Relaxed surfaces of Cr2B2Au (I-4m2)

Miller indices refer to the conventional cell with roughly a = 2.9 Å, c = 23.8 Å. A slab's termination, or an adsorbate's site, needn't be the most stable one. Unless it was free, the lattice is the bulk crystal's, which may come from another functional.

A (001) slab (4 Au, 8 B and 8 Cr atoms), relaxed in RPBE:
20
Lattice="4.1951 0 0 0 4.2022 0 0 0 24.2258" pbc="T T F"
Au 0 0 7.12
Au 2.098 2.101 7.12
Cr 2.098 0 9.047
Cr 0 2.101 9.047
B 0 0 9.675
B 2.098 2.101 9.675
B 1.049 1.051 10.642
B 3.146 3.152 10.642
Cr 3.146 1.051 11.303
Cr 1.049 3.152 11.303
Cr 1.049 1.051 12.923
Cr 3.146 3.152 12.923
B 3.146 1.051 13.584
B 1.049 3.152 13.584
B 0 0 14.55
B 2.098 2.101 14.55
Cr 2.098 0 15.179
Cr 0 2.101 15.179
Au 0 0 17.105
Au 2.098 2.101 17.105

A (001) slab with CO added as an adsorbate (16 Au, 32 B, 1 C, 32 Cr and 1 O atoms, net moment 0.1 μB), relaxed in RPBE with the first 40 atoms held:
82
Lattice="0 8.4044 0 -8.3903 -4.2022 0 0 0 24.2258" pbc="T T F"
Au -6.293 -2.101 5.875
Au -4.195 0 5.875
Au 0 0 5.875
Au -6.293 2.101 5.875
Au -2.098 2.101 5.875
Au -4.195 4.202 5.875
Au 0 4.202 5.875
Au -2.098 6.303 5.875
Cr -4.195 -2.101 7.798
Cr -6.293 0 7.798
Cr -2.098 0 7.798
Cr -4.195 2.101 7.798
Cr 0 2.101 7.798
Cr -6.293 4.202 7.798
Cr -2.098 4.202 7.798
Cr 0 6.303 7.798
B -6.293 -2.101 8.429
B -4.195 0 8.429
B 0 0 8.429
B -6.293 2.101 8.429
B -2.098 2.101 8.429
B -4.195 4.202 8.429
B 0 4.202 8.429
B -2.098 6.303 8.429
B -7.342 -3.152 9.393
B -5.244 -1.051 9.393
B -7.342 1.051 9.393
B -3.146 1.051 9.393
B -5.244 3.152 9.393
B -1.049 3.152 9.393
B -3.146 5.253 9.393
B -1.049 7.354 9.393
Cr -7.342 -1.051 10.054
Cr -3.146 -1.051 10.054
Cr -5.244 1.051 10.054
Cr -1.049 1.051 10.054
Cr -7.342 3.152 10.054
Cr -3.146 3.152 10.054
Cr -5.244 5.253 10.054
Cr -1.049 5.253 10.054
Cr -7.347 -3.149 11.67
Cr -5.243 -1.049 11.669
Cr -7.343 1.049 11.669
Cr -3.139 1.06 11.686
Cr -5.239 3.149 11.67
Cr -1.056 3.142 11.686
Cr -3.146 5.244 11.669
Cr -1.049 7.362 11.67
B -7.341 -1.05 12.324
B -3.148 -1.05 12.321
B -5.245 1.05 12.324
B -7.343 3.154 12.324
B -5.242 5.251 12.324
B -1.048 5.251 12.321
B -1.057 1.059 12.36
B -3.138 3.143 12.361
B -8.389 -4.202 13.3
B -6.284 -2.099 13.287
B -4.196 0 13.296
B -6.301 2.099 13.287
B -4.196 4.203 13.3
B 0 4.202 13.296
B -2.098 6.302 13.28
B -2.098 2.101 13.399
Cr -8.362 -2.101 13.933
Cr -6.293 0 13.915
Cr -2.098 -0.028 13.934
Cr -4.224 2.101 13.933
Cr -6.293 4.202 13.918
Cr -2.097 4.229 13.934
Cr -4.191 6.304 13.917
Cr -0.004 6.303 13.917
Au -8.356 0.038 15.841
Au -4.23 -0.039 15.84
Au -8.359 4.166 15.843
Au -4.227 4.237 15.843
Au -6.316 -2.103 15.865
Au -6.27 2.099 15.866
Au -2.099 2.107 15.869
Au -2.098 6.303 15.864
C -2.097 2.084 17.862
O -2.096 2.086 19.013

A (001) slab with CO added as an adsorbate (16 Au, 32 B, 1 C, 32 Cr and 1 O atoms), relaxed in RPBE with the first 40 atoms held:
82
Lattice="0 8.4044 0 -8.3903 -4.2022 0 0 0 24.2258" pbc="T T F"
Au -6.293 -2.101 5.875
Au -4.195 0 5.875
Au 0 0 5.875
Au -6.293 2.101 5.875
Au -2.098 2.101 5.875
Au -4.195 4.202 5.875
Au 0 4.202 5.875
Au -2.098 6.303 5.875
Cr -4.195 -2.101 7.798
Cr -6.293 0 7.798
Cr -2.098 0 7.798
Cr -4.195 2.101 7.798
Cr 0 2.101 7.798
Cr -6.293 4.202 7.798
Cr -2.098 4.202 7.798
Cr 0 6.303 7.798
B -6.293 -2.101 8.429
B -4.195 0 8.429
B 0 0 8.429
B -6.293 2.101 8.429
B -2.098 2.101 8.429
B -4.195 4.202 8.429
B 0 4.202 8.429
B -2.098 6.303 8.429
B -7.342 -3.152 9.393
B -5.244 -1.051 9.393
B -7.342 1.051 9.393
B -3.146 1.051 9.393
B -5.244 3.152 9.393
B -1.049 3.152 9.393
B -3.146 5.253 9.393
B -1.049 7.354 9.393
Cr -7.342 -1.051 10.054
Cr -3.146 -1.051 10.054
Cr -5.244 1.051 10.054
Cr -1.049 1.051 10.054
Cr -7.342 3.152 10.054
Cr -3.146 3.152 10.054
Cr -5.244 5.253 10.054
Cr -1.049 5.253 10.054
Cr -7.343 -3.153 11.674
Cr -5.244 -1.05 11.671
Cr -7.343 1.059 11.673
Cr -3.145 1.052 11.674
Cr -1.052 3.149 11.674
Cr -5.244 3.152 11.677
Cr -3.145 5.245 11.673
Cr -1.046 7.356 11.674
B -3.15 -1.056 12.321
B -7.338 -1.045 12.321
B -5.246 1.052 12.335
B -1.049 1.05 12.336
B -3.146 3.148 12.338
B -7.341 3.156 12.338
B -5.242 5.251 12.335
B -1.049 5.253 12.328
B -6.286 -2.097 13.294
B -8.387 0.007 13.292
B -4.201 -0.004 13.294
B 0 0.003 13.317
B -6.293 2.104 13.306
B -2.098 2.098 13.317
B -4.195 4.199 13.306
B -2.101 6.297 13.292
Cr -8.379 -2.086 13.914
Cr -6.3 -0.001 13.925
Cr -2.108 -0.015 13.914
Cr -4.186 2.096 13.938
Cr -6.301 4.207 13.938
Cr -2.091 4.191 13.937
Cr -4.187 6.305 13.926
Cr -0.006 6.315 13.937
Au -6.274 -2.099 15.849
Au -4.216 -0.003 15.849
Au -8.378 0.016 15.856
Au -6.279 2.096 15.86
Au -2.125 2.125 15.932
Au -8.364 4.178 15.931
Au -4.209 4.208 15.86
Au -2.11 6.286 15.856
C -1.061 1.039 17.485
O -1.07 1.029 18.652
